Relaxed crystal structures

La2CoC (Immm), relaxed in r2SCAN:
{"group": "Immm", "cell": {"a": 3.629, "b": 3.783, "c": 14.417}, "sites": [["La", "4i", 0, 0, 0.3772], ["Co", "2a", 0, 0, 0], ["C", "2b", 0, 0.5, 0.5]]}

La2YC (P-3m1), relaxed in r2SCAN:
{"group": "P-3m1", "cell": {"a": 3.745, "c": 9.918}, "sites": [["Y", "1a", 0, 0, 0], ["La", "2d", "1/3", "2/3", 0.3516], ["C", "1b", 0, 0, 0.5]]}
